Relaxed point defects in Mg4HgS5 (R3m)

Each is one defect in a periodic cell, named by the atoms that it adds and removes. Nearby atoms may have rearranged, and its site needn't be the most stable one. Unless it was free, the lattice is the bulk crystal's, which may come from another functional.

S in place of one Mg atom (Hg7Mg27S36, charge +4), loosely relaxed in r2SCAN:
70
Lattice="-8.088 -7.0044 0 2.022 -10.5066 0 0 -2.3348 16.4773" pbc="T T T"
Mg -4.02 -13.96 0.047
Mg -4.077 -6.9 0.02
Mg -0.068 -7.018 0.058
S -3.984 -11.621 0.767
S 0.24 -11.642 0.768
S -6.286 -8.173 0.774
S -2.112 -8.136 0.786
S 0.019 -4.704 0.813
S -4.033 -4.607 0.793
S -6.073 -15.045 0.871
Mg -4.026 -11.636 3.252
Mg -2.05 -8.13 3.276
Mg 0.001 -4.68 3.295
Mg -4.015 -4.634 3.28
Mg -6.058 -15.146 3.353
Mg 0.066 -11.612 3.439
Mg -6.13 -8.115 3.425
S -4.024 -16.294 4.017
S -6.035 -12.801 4.001
S -1.984 -12.786 3.951
S -4.085 -9.297 3.954
S -0.014 -9.281 4.006
S -2.021 -5.815 4.015
S 0.001 -2.351 4.051
Mg -2.018 -12.825 6.434
Mg -4.055 -9.33 6.432
Mg -4.035 -16.323 6.478
Mg -6.06 -12.832 6.471
Mg -0.005 -9.309 6.467
Mg -2.026 -5.827 6.463
Mg -0.005 -2.339 6.511
S -6.069 -17.497 7.233
S -4.033 -13.988 7.229
S -2.029 -10.489 7.205
S -4.043 -7.007 7.232
S 0 -6.984 7.241
S -6.059 -10.498 7.255
S -2.037 -3.493 7.252
Mg -6.069 -17.477 9.646
Mg -4.044 -14.017 9.645
Mg -2.034 -10.498 9.617
Mg -4.035 -7.041 9.641
Mg -0.034 -7.023 9.65
Mg -6.045 -10.548 9.673
Mg -2.059 -3.538 9.664
S 0.004 -11.684 10.42
S -6.095 -8.192 10.439
S -6.082 -15.16 10.454
S -2.046 -15.211 10.454
S -4.023 -11.688 10.469
S -2.034 -8.195 10.512
S -0.011 -4.671 10.452
Hg -0.357 -11.445 12.793
Hg -5.716 -8.006 12.823
Hg -0.042 -5.117 12.84
Hg -6.036 -15.237 12.913
Hg -2.096 -15.183 12.915
Hg -4.072 -11.739 12.935
Hg -2.032 -8.224 13.015
S -6.061 -12.885 14.027
S -1.992 -12.873 14.007
S -2.098 -5.86 14.027
S -4.071 -16.374 14.055
S -4.088 -9.416 14.052
S 0.033 -9.353 14.059
S -0.053 -2.622 14.509
Mg -2.048 -12.73 16.442
S -0.016 -2.522 16.428
Mg -6.077 -12.977 16.47
Mg -1.962 -5.974 16.456

S in place of one Mg atom (Hg7Mg27S36, charge -2), relaxed in r2SCAN:
70
Lattice="-8.088 -7.0044 0 2.022 -10.5066 0 0 -2.3348 16.4773" pbc="T T T"
Mg -6.042 -10.554 0.008
Mg -4.2 -7.014 0.001
Mg -4.082 -14.164 0.067
S -0.061 -11.618 0.739
S -2.158 -8.179 0.724
S -0.086 -4.568 0.735
S -5.459 -16.155 0.805
S -4.002 -11.735 0.753
S -6.022 -8.3 0.799
S -3.953 -4.68 0.758
S -6.445 -14.254 0.88
Mg -5.959 -15.281 3.099
Mg 0.059 -11.699 3.1
Mg -3.991 -11.716 3.188
Mg -6.024 -8.194 3.168
Mg -1.968 -8.215 3.157
Mg -3.975 -4.707 3.193
Mg 0.092 -4.736 3.172
S -1.961 -12.88 4.012
S -3.983 -9.379 4.015
S 0.059 -9.367 3.982
S -1.946 -5.888 4
S 0.042 -2.388 4.005
S -5.98 -12.892 4.071
S -5.956 -5.876 4.089
Mg -1.999 -12.884 6.436
Mg -4.017 -9.373 6.438
Mg 0.027 -9.375 6.411
Mg -1.988 -5.886 6.434
Mg 0.017 -2.371 6.426
Mg -4.008 -16.373 6.49
Mg -6.024 -12.873 6.478
S -1.995 -10.547 7.246
S -2.002 -3.553 7.249
S -6.049 -17.547 7.256
S -4.007 -14.04 7.306
S -6.043 -10.527 7.261
S -4.008 -7.043 7.273
S 0.031 -7.049 7.258
Mg -6.084 -17.543 9.712
Mg -2.041 -10.558 9.703
Mg -6.07 -10.534 9.712
Mg 0.019 -7.055 9.714
Mg -4.061 -7.021 9.722
Mg -2.037 -3.557 9.706
Mg -4.049 -14.044 9.763
S -0.016 -11.725 10.433
S -2.035 -8.208 10.398
S -0.002 -4.715 10.437
S -6.067 -15.223 10.498
S -2.028 -15.212 10.506
S -4.06 -11.7 10.483
S -6.08 -8.2 10.455
Hg -2.116 -8.179 12.949
Hg 0.076 -11.864 13.014
Hg -6.28 -8.302 13.031
Hg -0.038 -4.538 13.015
Hg -6.101 -15.219 13.141
Hg -2.085 -15.24 13.141
Hg -4.104 -11.67 13.101
S -0.115 -9.42 13.867
S -6.135 -12.871 14.002
S -2.073 -12.862 13.984
S -4.115 -9.314 13.993
S -2.017 -5.876 13.976
S -4.096 -16.445 14.051
S -0.059 -2.384 14.199
Mg -0.409 -9.16 16.26
Mg -2.022 -12.87 16.465
Mg -2.056 -5.676 16.454

S in place of one Mg atom (Hg7Mg27S36, charge -4), loosely relaxed in r2SCAN:
70
Lattice="-8.088 -7.0044 0 2.022 -10.5066 0 0 -2.3348 16.4773" pbc="T T T"
S -4.234 -11.666 0.534
S -4.069 -4.816 0.542
S -1.991 -8.238 0.695
S -0.133 -4.579 0.694
S -6.097 -14.998 0.782
S -5.996 -8.211 0.752
S -1.401 -12.443 1.723
Mg -3.703 -11.758 2.982
Mg -3.93 -4.33 2.98
Mg -5.987 -15.146 3.12
Mg -5.96 -8.121 3.106
Mg -1.971 -8.117 3.115
Mg 0.12 -4.613 3.11
Mg -0.114 -11.738 3.559
S -5.927 -12.782 3.93
S -3.923 -9.371 3.937
S -5.933 -5.754 3.929
S -1.953 -5.731 3.885
S 0.039 -9.301 4.014
S 0.069 -2.288 4.022
S -2.11 -12.906 4.604
Mg -1.939 -5.729 6.325
Mg -3.957 -16.293 6.362
Mg -5.957 -12.822 6.356
Mg -3.923 -9.323 6.372
Mg 0.042 -9.28 6.44
Mg 0.101 -2.303 6.457
Mg -2.028 -12.836 6.913
S -3.918 -6.944 7.11
S -6.017 -17.456 7.178
S -5.944 -10.496 7.157
S 0.064 -6.935 7.173
S -1.902 -3.465 7.333
S -4.094 -14.057 7.411
S -1.941 -10.415 7.389
Mg -5.962 -10.459 9.63
Mg -3.917 -6.911 9.591
Mg -5.999 -17.479 9.666
Mg 0.068 -6.985 9.66
Mg -1.932 -3.482 9.788
Mg -4.048 -14.026 9.855
Mg -1.962 -10.427 9.854
S -5.935 -8.089 10.087
S 0.109 -4.656 10.316
S -6.074 -15.188 10.511
S -1.956 -15.134 10.468
S -3.986 -11.653 10.469
S 0.076 -11.645 10.521
S -1.953 -8.08 10.468
Hg -6.546 -8.677 12.777
Hg 0.21 -4.141 12.951
Hg -2.08 -15.366 13.192
Hg -6.011 -15.184 13.223
Hg 0.255 -11.888 13.169
Hg -3.99 -11.594 13.167
Hg -1.975 -8.048 13.178
S -4.091 -16.645 13.852
S -6.121 -12.802 13.91
S -4.055 -9.234 13.899
S -1.835 -5.684 13.91
S -2.045 -12.934 13.951
S -0.007 -9.407 13.983
S -0.327 -2.444 14.928
Mg -4.099 -16.406 16.344
Mg -6.197 -12.755 16.378
Mg -4.065 -9.47 16.351
Mg 0.007 -9.302 16.446
Mg -2.125 -5.564 16.427
S 0.497 -13.598 16.473
Mg -1.948 -12.993 16.46

S in place of one Mg atom (Hg7Mg27S36, charge +1, atomic moments summing to 0.7 μB), relaxed in r2SCAN:
70
Lattice="-8.088 -7.0044 0 2.022 -10.5066 0 0 -2.3348 16.4773" pbc="T T T"
Mg -4.015 -14.016 0.037
Mg -6.027 -10.501 0.063
Mg -4.024 -6.997 0.053
Mg 0.058 -6.964 0.052
S -0.116 -11.709 0.617
S -4.008 -11.689 0.79
S -1.968 -8.133 0.778
S -4.014 -4.663 0.79
S 0.014 -4.629 0.794
S -6.029 -15.011 0.858
S -5.896 -8.243 0.856
Mg -4.023 -11.658 3.245
Mg 0.062 -11.634 3.235
Mg -2.007 -8.164 3.239
Mg -4.02 -4.667 3.247
Mg -6.023 -15.145 3.262
Mg -6.017 -8.157 3.255
Mg 0.018 -4.659 3.252
S -6.043 -12.807 4.042
S -1.962 -12.815 3.966
S -4.003 -9.339 4.048
S 0.03 -9.325 4
S -6.033 -5.822 4.044
S -2 -5.832 4.025
S 0.021 -2.315 4.007
Mg -2 -12.834 6.428
Mg -4.036 -16.341 6.476
Mg -6.063 -12.825 6.475
Mg -4.033 -9.345 6.479
Mg 0.012 -9.334 6.45
Mg -2.022 -5.836 6.467
Mg -0.002 -2.324 6.458
S -4.025 -13.994 7.229
S -1.999 -10.51 7.25
S -6.062 -17.507 7.273
S -6.073 -10.491 7.271
S -4.039 -7.01 7.268
S 0.003 -7.001 7.256
S -2.017 -3.498 7.265
Mg -6.086 -17.499 9.71
Mg -4.044 -14.011 9.661
Mg -6.081 -10.519 9.7
Mg -2.011 -10.509 9.682
Mg -4.053 -7.025 9.695
Mg -0.028 -7.006 9.688
Mg -2.052 -3.513 9.707
S -6.075 -15.158 10.441
S -4.047 -11.674 10.42
S -2.047 -15.197 10.457
S 0.001 -11.687 10.492
S -6.097 -8.188 10.492
S -2.033 -8.188 10.48
S -0.019 -4.667 10.484
Hg -6.081 -15.132 12.943
Hg -4.104 -11.696 12.914
Hg -2.113 -15.195 12.979
Hg -0.217 -11.534 12.989
Hg -2.026 -8.241 13.016
Hg -5.77 -8.026 12.953
Hg -0.019 -4.958 12.97
S -4.126 -16.359 14.048
S -2.097 -12.865 13.984
S -2.113 -5.881 13.987
S -6.059 -12.842 14.063
S -4.06 -9.407 14.056
S 0.035 -9.309 14.057
S -0.3 -2.512 14.234
S 1.634 -13.039 16.217
Mg -2.158 -12.724 16.409
Mg -2.005 -5.965 16.411

S in place of one Mg atom (Hg7Mg27S36, charge +3, atomic moments summing to 0.7 μB), loosely relaxed in r2SCAN:
70
Lattice="-8.088 -7.0044 0 2.022 -10.5066 0 0 -2.3348 16.4773" pbc="T T T"
Mg -4.012 -13.962 0.025
Mg -0.073 -6.998 0.032
Mg -4.077 -6.934 0.002
S 0.16 -11.677 0.773
S -3.981 -11.629 0.773
S -6.211 -8.216 0.781
S -2.097 -8.146 0.788
S 0.006 -4.686 0.811
S -4.044 -4.637 0.792
S -6.077 -14.983 0.865
Mg -6.063 -15.13 3.329
Mg -4.033 -11.639 3.251
Mg -2.046 -8.134 3.269
Mg -0.003 -4.67 3.287
Mg -4.028 -4.643 3.269
Mg 0.052 -11.62 3.389
Mg -6.12 -8.131 3.375
S -4.037 -16.307 4.009
S -6.046 -12.792 4.018
S -1.991 -12.797 3.963
S -4.077 -9.302 3.972
S -0.01 -9.289 4.006
S -2.026 -5.815 4.022
S -0.004 -2.34 4.052
Mg -2.016 -12.826 6.437
Mg -4.059 -9.331 6.441
Mg -4.044 -16.327 6.466
Mg -6.065 -12.821 6.474
Mg -0.002 -9.309 6.463
Mg -2.034 -5.823 6.467
Mg -0.005 -2.334 6.509
S -6.07 -17.496 7.24
S -4.035 -13.99 7.222
S -2.026 -10.489 7.21
S -4.052 -7.006 7.233
S -0.005 -6.981 7.241
S -6.064 -10.494 7.272
S -2.034 -3.492 7.262
Mg -4.043 -14.011 9.644
Mg -2.025 -10.495 9.63
Mg -4.044 -7.037 9.65
Mg -6.07 -17.481 9.662
Mg -6.047 -10.535 9.696
Mg -0.036 -7.009 9.657
Mg -2.058 -3.527 9.685
S -6.081 -15.155 10.427
S -2.048 -15.211 10.438
S -4.019 -11.686 10.449
S 0.007 -11.681 10.43
S -6.094 -8.188 10.455
S -2.033 -8.188 10.494
S -0.011 -4.665 10.465
Hg -0.362 -11.455 12.831
Hg -6.036 -15.215 12.895
Hg -2.102 -15.216 12.913
Hg -4.045 -11.754 12.929
Hg -5.703 -8.015 12.861
Hg -0.034 -5.123 12.874
Hg -2.015 -8.223 13.013
S -4.09 -16.378 14.045
S -6.048 -12.878 14.022
S -1.992 -12.903 14.009
S -4.063 -9.429 14.044
S 0.048 -9.344 14.047
S -2.1 -5.859 14.024
S -0.036 -2.572 14.535
Mg -2.03 -12.749 16.437
S -0.018 -2.495 16.449
Mg -6.07 -12.976 16.459
Mg -1.988 -5.958 16.452

S in place of one Mg atom (Hg7Mg27S36, charge -1, atomic moments summing to 0.6 μB), loosely relaxed in r2SCAN:
70
Lattice="-8.088 -7.0044 0 2.022 -10.5066 0 0 -2.3348 16.4773" pbc="T T T"
S -4.058 -11.66 0.744
S -4.029 -4.706 0.75
S -0.148 -11.752 0.811
S -5.949 -8.254 0.807
S -2.001 -8.168 0.761
S -0.019 -4.651 0.761
S -6.089 -16.759 0.926
S -6.035 -14.654 0.863
Mg -6.06 -15.303 3.238
Mg -4.059 -11.706 3.203
Mg -0.001 -11.675 3.192
Mg -6.058 -8.177 3.191
Mg -2.037 -8.186 3.212
Mg -4.029 -4.66 3.203
Mg 0.029 -4.691 3.214
S -6.061 -12.889 4.044
S -2.033 -12.853 4.026
S -4.038 -9.37 4.024
S -6.011 -5.848 4.048
S -2.012 -5.846 3.997
S 0.006 -2.348 4.006
S -0.039 -9.35 4.053
Mg -2.015 -5.848 6.443
Mg 0.006 -2.338 6.441
Mg -4.025 -16.345 6.479
Mg -6.061 -12.851 6.47
Mg -2.029 -12.849 6.46
Mg -4.037 -9.349 6.459
Mg -0.01 -9.346 6.482
S -6.059 -17.515 7.247
S -6.063 -10.511 7.247
S -2.019 -3.511 7.228
S -4.04 -14.015 7.277
S -2.026 -10.521 7.272
S -4.027 -7.014 7.262
S 0 -7.011 7.263
Mg -6.066 -17.521 9.704
Mg -4.054 -14.019 9.732
Mg -6.068 -10.52 9.698
Mg -2.05 -10.523 9.724
Mg -4.043 -7.008 9.719
Mg 0.001 -7.029 9.716
Mg -2.031 -3.52 9.679
S -0.011 -11.69 10.417
S -6.065 -8.186 10.437
S -2.027 -8.187 10.45
S -0.007 -4.687 10.42
S -6.07 -15.197 10.47
S -2.02 -15.181 10.458
S -4.062 -11.687 10.481
Hg -2.005 -15.208 13.042
Hg 0.117 -11.843 12.956
Hg -6.207 -8.345 12.996
Hg -2.028 -8.193 13.016
Hg -0.01 -4.544 12.972
Hg -6.08 -15.202 13.069
Hg -4.056 -11.704 13.069
S -4.033 -16.424 13.938
S -0.021 -9.432 13.947
S -6.115 -12.865 13.984
S -2.017 -12.859 13.993
S -4.058 -9.343 13.991
S -1.987 -5.866 13.988
S -0.023 -2.378 14.149
Mg -3.875 -16.259 16.345
Mg -6.088 -12.826 16.436
Mg -4.063 -9.381 16.446
Mg -0.116 -9.255 16.356
Mg -2.024 -5.815 16.442
Mg -2.016 -12.84 16.451

S in place of one Mg atom (Hg7Mg27S36, charge -3, atomic moments summing to 0.7 μB), relaxed in r2SCAN:
70
Lattice="-8.088 -7.0044 0 2.022 -10.5066 0 0 -2.3348 16.4773" pbc="T T T"
S -4.133 -11.658 0.599
S -4.02 -4.751 0.621
S -1.949 -8.214 0.726
S -0.06 -4.597 0.715
S -6.056 -15.052 0.776
S -5.977 -8.191 0.754
S -1.03 -12.242 1.578
Mg -3.818 -11.691 3.04
Mg -5.974 -15.136 3.125
Mg -5.965 -8.126 3.11
Mg -1.936 -8.148 3.144
Mg 0.1 -4.61 3.136
Mg -3.938 -4.496 3.061
Mg -0.022 -11.69 3.584
S -1.941 -5.775 3.929
S -5.955 -12.779 3.955
S -3.93 -9.343 3.958
S -5.951 -5.783 3.961
S 0.078 -9.275 4.065
S 0.101 -2.297 4.055
S -2.104 -12.907 4.396
Mg -3.989 -16.319 6.39
Mg -5.993 -12.824 6.382
Mg -3.956 -9.326 6.389
Mg -1.967 -5.774 6.368
Mg 0.042 -9.276 6.485
Mg 0.081 -2.316 6.481
Mg -2.051 -12.857 6.741
S -6.029 -17.477 7.229
S -5.971 -10.499 7.194
S -3.965 -6.971 7.163
S 0.046 -6.934 7.232
S -1.965 -10.458 7.323
S -1.949 -3.48 7.295
S -4.089 -14.052 7.366
Mg -6 -10.471 9.646
Mg -3.987 -6.944 9.634
Mg -6.036 -17.481 9.703
Mg 0.04 -6.984 9.706
Mg -2.002 -3.495 9.748
Mg -4.062 -14.035 9.816
Mg -2.007 -10.466 9.781
S -6.003 -8.127 10.241
S -1.991 -8.122 10.433
S 0.058 -4.631 10.387
S -6.087 -15.181 10.523
S -1.995 -15.16 10.48
S -4.026 -11.666 10.456
S 0.028 -11.658 10.472
Hg -6.259 -8.574 12.929
Hg 0.111 -4.179 12.929
Hg 0.01 -11.806 13.07
Hg -4.111 -11.642 13.097
Hg -1.959 -8.058 13.065
Hg -2.059 -15.349 13.187
Hg -6.04 -15.182 13.206
S -4.088 -16.568 13.923
S -2.128 -12.914 13.938
S -6.188 -12.797 13.945
S -1.868 -5.746 13.905
S -0.025 -9.394 13.998
S -3.963 -9.299 13.975
S -0.265 -2.319 14.571
S 0.553 -13.622 16.184
Mg -4.065 -16.387 16.412
Mg -1.875 -12.929 16.425
Mg -6.122 -12.756 16.425
Mg -4.026 -9.43 16.439
Mg -2.021 -5.597 16.404
Mg 0.058 -9.311 16.469

S in place of one Hg atom (Hg6Mg28S36, charge +4), loosely relaxed in r2SCAN:
70
Lattice="-8.088 -7.0044 0 2.022 -10.5066 0 0 -2.3348 16.4773" pbc="T T T"
Mg -4.091 -13.986 0.149
Mg -1.994 -10.479 0.139
Mg -4.042 -7.006 0.117
Mg -2.066 -3.487 0.146
Mg -6.065 -10.558 0.157
Mg 0.054 -6.963 0.158
Mg -0.009 -0.038 0.152
S -6.054 -8.22 0.732
S -1.974 -8.124 0.731
S -6.067 -15.193 0.768
S -4.028 -11.667 0.756
S -0.011 -11.676 0.831
S -4.101 -4.664 0.75
S -0.017 -4.648 0.77
Mg -6.063 -8.185 3.246
Mg -1.995 -8.157 3.245
Mg -6.067 -15.178 3.282
Mg -4.046 -11.679 3.269
Mg -0.02 -11.674 3.315
Mg -4.059 -4.681 3.267
Mg 0.004 -4.647 3.287
S -2.046 -12.863 4.02
S -6.069 -12.843 4.014
S -4.023 -9.334 3.952
S 0.005 -9.33 4.032
S -6.075 -5.854 4.007
S -2.012 -5.83 3.994
S 0.003 -2.312 4.021
Mg -4.037 -9.337 6.393
Mg -1.986 -5.845 6.437
Mg -4.04 -16.35 6.45
Mg -2.053 -12.872 6.457
Mg -6.067 -12.834 6.459
Mg -0.003 -9.334 6.47
Mg 0 -2.296 6.458
S -6.062 -10.489 7.226
S -2.03 -10.523 7.219
S -4.023 -7.005 7.214
S -2.017 -3.502 7.225
S -6.064 -17.464 7.347
S -4.085 -14.038 7.344
S 0.038 -7.016 7.351
Mg -6.064 -10.47 9.613
Mg -2.043 -10.517 9.603
Mg -4.006 -7.01 9.601
Mg -2.01 -3.501 9.608
Mg -6.075 -17.586 9.74
Mg -3.956 -13.99 9.738
Mg -0.052 -6.935 9.747
S -4.064 -11.66 10.441
S -1.981 -15.203 10.476
S -0.033 -11.677 10.467
S -2.013 -8.197 10.45
S -6.028 -8.149 10.453
S 0.021 -4.622 10.496
S -6.054 -15.177 10.958
Hg -3.653 -11.494 12.828
Hg -6.108 -8.588 12.839
Hg -2.399 -7.983 12.832
Hg -1.894 -14.91 12.909
Hg 0.17 -11.959 12.885
Hg -0.353 -4.69 12.917
S -6.064 -15.162 13.191
S -4.395 -16.145 13.748
S -6.05 -13.245 13.749
S 0.359 -9.112 13.743
S -1.946 -12.74 14.112
S -4.063 -9.362 14.09
S -2.171 -5.868 14.112
S 0.048 -2.447 14.12

S in place of one Hg atom (Hg6Mg28S36, charge +2), relaxed in r2SCAN:
70
Lattice="-8.088 -7.0044 0 2.022 -10.5066 0 0 -2.3348 16.4773" pbc="T T T"
Mg -4.09 -13.979 0.139
Mg -2.009 -10.487 0.094
Mg -8.084 -7.023 0.1
Mg -4.048 -7.006 0.054
Mg -2.053 -3.496 0.093
Mg -6.073 -10.558 0.162
Mg 0.037 -6.977 0.159
S -4.086 -4.668 0.744
S -6.067 -15.196 0.815
S -4.023 -11.657 0.82
S -0.001 -11.673 0.792
S -6.053 -8.204 0.756
S -2.006 -8.142 0.755
S -0.03 -4.655 0.822
Mg -6.059 -8.181 3.246
Mg -2.025 -8.162 3.246
Mg -4.064 -4.666 3.231
Mg -6.069 -15.18 3.285
Mg -4.036 -11.67 3.29
Mg 0.006 -11.67 3.264
Mg -0.013 -4.669 3.289
S -6.067 -12.838 4.008
S -2.011 -12.846 3.996
S -4.037 -9.333 4.013
S -0.011 -9.334 4.001
S -6.065 -5.849 3.992
S -2.046 -5.83 3.99
S 0.008 -2.333 4.002
Mg -4.053 -16.343 6.44
Mg -2.006 -12.839 6.437
Mg 0.005 -9.326 6.446
Mg -2.041 -5.833 6.434
Mg 0.009 -2.341 6.443
Mg -6.064 -12.852 6.457
Mg -4.043 -9.336 6.46
S -6.069 -17.527 7.211
S -4.018 -14.002 7.207
S -2.013 -10.505 7.238
S -4.052 -7.001 7.25
S -0.023 -6.987 7.214
S -2.013 -3.503 7.242
S -6.062 -10.513 7.253
Mg -6.069 -17.428 9.632
Mg -4.096 -14.053 9.629
Mg -2.02 -10.518 9.649
Mg 0.072 -7.025 9.638
Mg -6.078 -10.488 9.67
Mg -4.023 -6.993 9.664
Mg -2.015 -3.501 9.655
S -6.059 -15.168 10.361
S -4.055 -11.684 10.423
S -1.995 -8.18 10.431
S -6.064 -8.14 10.437
S -2.024 -15.166 10.465
S 0.014 -11.662 10.457
S 0.005 -4.673 10.476
Hg -3.792 -11.593 12.848
Hg -1.973 -15.01 12.931
Hg 0.155 -11.858 12.905
Hg -6.096 -8.345 12.878
Hg -2.195 -8.083 12.872
Hg -0.221 -4.717 12.936
S -6.086 -15.164 13.416
S -4.056 -9.358 14.042
S -4.329 -16.169 14.076
S -6.068 -13.2 14.094
S -1.957 -12.762 14.083
S 0.3 -9.157 14.092
S -2.136 -5.873 14.082
S 0.066 -2.424 14.09

S in place of one Hg atom (Hg6Mg28S36, charge +3, atomic moments summing to 0.7 μB), relaxed in r2SCAN:
70
Lattice="-8.088 -7.0044 0 2.022 -10.5066 0 0 -2.3348 16.4773" pbc="T T T"
Mg -4.092 -13.975 0.139
Mg -2.001 -10.479 0.127
Mg -8.084 -7.027 0.135
Mg -4.043 -7.004 0.088
Mg 0.055 -6.964 0.148
Mg -2.055 -3.496 0.128
Mg -6.065 -10.563 0.153
S -6.049 -8.214 0.742
S -1.985 -8.126 0.74
S -4.094 -4.664 0.745
S -6.063 -15.192 0.802
S -4.021 -11.658 0.803
S -0.002 -11.675 0.804
S -0.021 -4.649 0.809
Mg -6.058 -8.185 3.239
Mg -2.01 -8.155 3.237
Mg -4.061 -4.671 3.24
Mg -6.067 -15.179 3.282
Mg -4.036 -11.669 3.282
Mg -0.004 -11.672 3.278
Mg -0.005 -4.657 3.288
S -2.023 -12.854 4.008
S -6.065 -12.837 4.005
S -4.027 -9.328 3.988
S -0.005 -9.332 4.006
S -6.067 -5.852 3.993
S -2.03 -5.827 3.993
S 0.007 -2.321 4.012
Mg -4.04 -16.35 6.432
Mg -2.019 -12.85 6.443
Mg -6.064 -12.835 6.444
Mg -4.039 -9.332 6.428
Mg -0.006 -9.332 6.442
Mg -2.023 -5.832 6.432
Mg 0.002 -2.326 6.447
S -4.049 -14.018 7.249
S -6.062 -10.5 7.24
S -2.021 -10.512 7.231
S -4.039 -6.999 7.237
S -2.015 -3.502 7.249
S -6.068 -17.496 7.254
S 0.006 -6.998 7.253
Mg -6.073 -10.48 9.641
Mg -2.033 -10.515 9.63
Mg -4.02 -6.992 9.637
Mg -2.019 -3.502 9.65
Mg -6.077 -17.536 9.659
Mg -3.996 -14.005 9.654
Mg -0.016 -6.959 9.66
S -6.06 -15.167 10.375
S -4.061 -11.671 10.433
S -2.004 -8.184 10.433
S -6.05 -8.143 10.442
S -2.009 -15.183 10.49
S -0.012 -11.666 10.469
S 0.014 -4.646 10.493
Hg -3.725 -11.566 12.847
Hg 0.153 -11.909 12.91
Hg -6.102 -8.481 12.861
Hg -2.296 -8.035 12.853
Hg -0.282 -4.712 12.946
Hg -1.992 -15.004 12.962
S -6.07 -15.161 13.361
S -4.361 -16.162 14.005
S -6.059 -13.226 14.012
S 0.345 -9.128 14.003
S -1.951 -12.764 14.109
S -4.056 -9.368 14.069
S -2.155 -5.875 14.108
S 0.054 -2.435 14.115

S in place of one Hg atom (Hg6Mg28S36, charge +1, atomic moments summing to 0.7 μB), loosely relaxed in r2SCAN:
70
Lattice="-8.088 -7.0044 0 2.022 -10.5066 0 0 -2.3348 16.4773" pbc="T T T"
Mg -3.989 -14.03 0.042
Mg -2.002 -10.504 0.049
Mg -8.081 -7.014 0.023
Mg -4.031 -7.032 0.015
Mg -2.019 -3.514 0.027
Mg -6.072 -10.569 0.146
Mg 0.035 -6.977 0.163
S -6.032 -15.185 0.775
S -4.012 -11.688 0.796
S 0.016 -11.683 0.767
S -6.057 -8.207 0.755
S -1.999 -8.17 0.779
S -4.011 -4.711 0.787
S -0.018 -4.66 0.871
Mg -6.048 -15.183 3.243
Mg 0.022 -11.677 3.231
Mg -6.054 -8.18 3.228
Mg -4.028 -4.68 3.244
Mg -4.028 -11.688 3.261
Mg -2.018 -8.178 3.252
Mg -0.002 -4.675 3.318
S -6.052 -12.852 4.02
S -1.994 -12.847 3.992
S -4.038 -9.348 4.008
S 0.012 -9.342 3.992
S -2.024 -5.853 4.032
S -6.051 -5.849 3.99
S 0.018 -2.331 4.011
Mg -4.047 -16.345 6.439
Mg -2.001 -12.836 6.436
Mg 0.015 -9.332 6.445
Mg -6.057 -12.861 6.474
Mg -4.046 -9.342 6.459
Mg -2.032 -5.842 6.474
Mg 0.02 -2.339 6.453
S -6.059 -17.526 7.216
S -4.008 -14.009 7.208
S -2.011 -10.502 7.232
S -4.054 -7.009 7.25
S -0.011 -7.003 7.237
S -2.006 -3.498 7.233
S -6.057 -10.519 7.26
Mg -4.066 -14.074 9.649
Mg -6.033 -17.443 9.656
Mg -6.079 -10.497 9.698
Mg -2.03 -10.497 9.661
Mg -4.042 -6.987 9.683
Mg 0.071 -7.05 9.683
Mg -2.007 -3.492 9.659
S -6.035 -15.181 10.389
S -4.05 -11.703 10.406
S 0.014 -11.645 10.434
S -1.99 -15.154 10.458
S -6.058 -8.168 10.458
S -2.019 -8.172 10.458
S 0.001 -4.682 10.453
Hg -3.816 -11.629 12.844
Hg 0.109 -11.911 12.885
Hg -2.309 -8.138 12.934
Hg -0.123 -4.642 12.941
Hg -2.033 -15.135 12.97
Hg -6.09 -7.941 12.957
S -6.495 -15.021 13.454
S -4.169 -9.43 14.023
S -8.004 -9.344 14.03
S -2.049 -5.861 14.033
S -3.997 -16.25 14.084
S -6.224 -13.076 14.104
S -1.963 -12.775 14.054
S -0.011 -9.096 14.131

Mg in place of one S atom (Hg7Mg29S34, charge +2), relaxed in r2SCAN:
70
Lattice="-8.088 -7.0044 0 2.022 -10.5066 0 0 -2.3348 16.4773" pbc="T T T"
S -6.011 -15.245 0.702
S 0.001 -11.716 0.7
S -4.102 -11.629 0.722
S -6.024 -8.384 0.689
S -1.944 -8.148 0.684
S -3.996 -4.728 0.706
S 0.206 -4.598 0.686
Mg -6.023 -10.529 2.133
Mg -6.123 -15.121 3.131
Mg 0.121 -11.67 3.132
Mg -2.028 -8.284 3.115
Mg -3.759 -11.849 3.242
Mg -6.04 -7.884 3.208
Mg -0.237 -4.82 3.208
Mg -4.022 -4.698 3.15
S -6.052 -12.7 3.835
S -4.153 -9.441 3.828
S 0.168 -2.413 3.833
S -4.078 -16.174 4.008
S -1.807 -12.917 4.009
S 0.014 -9.361 3.959
S -2.126 -5.99 4
Mg -6.062 -12.817 6.425
Mg -4.059 -9.36 6.421
Mg -0.005 -9.359 6.446
Mg 0.047 -2.333 6.426
Mg -4.055 -16.311 6.499
Mg -1.98 -12.856 6.492
Mg -2.03 -5.877 6.488
S -6.065 -17.518 7.218
S -4.042 -13.971 7.213
S -6.055 -10.51 7.218
S -2.043 -10.514 7.213
S -4.065 -7.029 7.2
S 0.027 -7.014 7.192
S -1.968 -3.519 7.18
Mg -2.03 -3.473 9.648
Mg -6.07 -17.456 9.725
Mg -4.069 -13.982 9.706
Mg -6.029 -10.5 9.707
Mg -2.074 -10.537 9.722
Mg -4.045 -6.991 9.688
Mg 0.028 -7.049 9.683
S -2.012 -15.155 10.433
S 0.002 -11.655 10.442
S -6.07 -8.155 10.425
S -2.028 -8.187 10.421
S -0.003 -4.677 10.382
S -6.056 -15.133 10.56
S -4.081 -11.69 10.565
Hg -0.428 -4.539 12.817
Hg -2.06 -15.052 13.015
Hg 0.068 -11.498 12.998
Hg -2.115 -8.454 12.952
Hg -6.007 -8.022 12.955
Hg -6.035 -14.445 13.145
Hg -4.595 -12.068 13.156
S -2.056 -12.681 13.92
S -4.178 -9.584 13.909
S 0.175 -9.113 13.917
S -2.074 -5.998 13.942
S 0.057 -2.372 13.945
S -4.124 -16.239 13.963
Mg -5.908 -12.936 15.675
Mg -1.968 -12.81 16.333
Mg -3.996 -9.398 16.334
Mg 0.104 -9.355 16.339
Mg -4.002 -16.398 16.368
Mg -1.982 -5.859 16.364
Mg 0.003 -2.411 16.37
